Relaxed crystal structures

U2POTe2 (I4/mmm), relaxed in r2SCAN+rVV10:
{"group": "I4/mmm", "cell": {"a": 4.027, "c": 33.052}, "sites": [["U", "4e", 0, 0, 0.0615], ["U", "4e", 0, 0, 0.2873], ["P", "4c", 0, 0.5, 0], ["O", "4d", 0, 0.5, 0.25], ["Te", "4e", 0, 0, 0.1667], ["Te", "4e", 0, 0, 0.3997]]}

UPTe (I4/mmm), relaxed in r2SCAN+rVV10:
{"group": "I4/mmm", "cell": {"a": 4.125, "c": 16.932}, "sites": [["U", "4e", 0, 0, 0.1122], ["P", "4c", 0, 0.5, 0], ["Te", "4e", 0, 0, 0.3155]]}

MnU2O2Te2 (P-4m2), relaxed in r2SCAN+rVV10:
{"group": "P-4m2", "cell": {"a": 4.038, "c": 9.486}, "sites": [["O", "1a", 0, 0, 0], ["O", "1b", 0.5, 0.5, 0], ["U", "2g", 0, 0.5, 0.13], ["Te", "2g", 0, 0.5, 0.6849], ["Mn", "1d", 0, 0, 0.5]]}

MnUOTe (P4/nmm), relaxed in r2SCAN+rVV10:
{"group": "P4/nmm", "origin": 2, "cell": {"a": 4.053, "c": 9.14}, "sites": [["U", "2c", 0.25, 0.25, 0.1353], ["O", "2a", 0.75, 0.25, 0], ["Te", "2c", 0.25, 0.25, 0.6955], ["Mn", "2b", 0.75, 0.25, 0.5]]}

LaMnOTe (P21/m), relaxed in r2SCAN+rVV10:
{"group": "P2_1/m", "cell": {"a": 4.229, "b": 4.171, "c": 9.429, "beta": 92.37}, "sites": [["La", "2e", 0.2386, 0.25, 0.3762], ["Mn", "2e", 0.7786, 0.25, 0.0001], ["O", "2e", 0.7492, 0.25, 0.4998], ["Te", "2e", 0.2741, 0.25, 0.8174]]}

UNiBeTe (P21/m), relaxed in r2SCAN+rVV10:
{"group": "P2_1/m", "cell": {"a": 4.308, "b": 4.088, "c": 8.755, "beta": 90.47}, "sites": [["U", "2e", 0.2313, 0.25, 0.2467], ["Ni", "2e", 0.1566, 0.25, 0.9374], ["Be", "2e", 0.6651, 0.25, 0.9969], ["Te", "2e", 0.2633, 0.25, 0.6429]]}

U2O2Te (I4/mmm), relaxed in r2SCAN+rVV10:
{"group": "I4/mmm", "cell": {"a": 3.964, "c": 12.792}, "sites": [["U", "4e", 0, 0, 0.3485], ["O", "4d", 0, 0.5, 0.25], ["Te", "2a", 0, 0, 0]]}

MnU2O2Te2 (P-4m2), relaxed in r2SCAN:
{"group": "P-4m2", "cell": {"a": 4.068, "c": 9.561}, "sites": [["O", "1a", 0, 0, 0], ["O", "1b", 0.5, 0.5, 0], ["U", "2g", 0, 0.5, 0.1281], ["Te", "2g", 0, 0.5, 0.6848], ["Mn", "1d", 0, 0, 0.5]]}
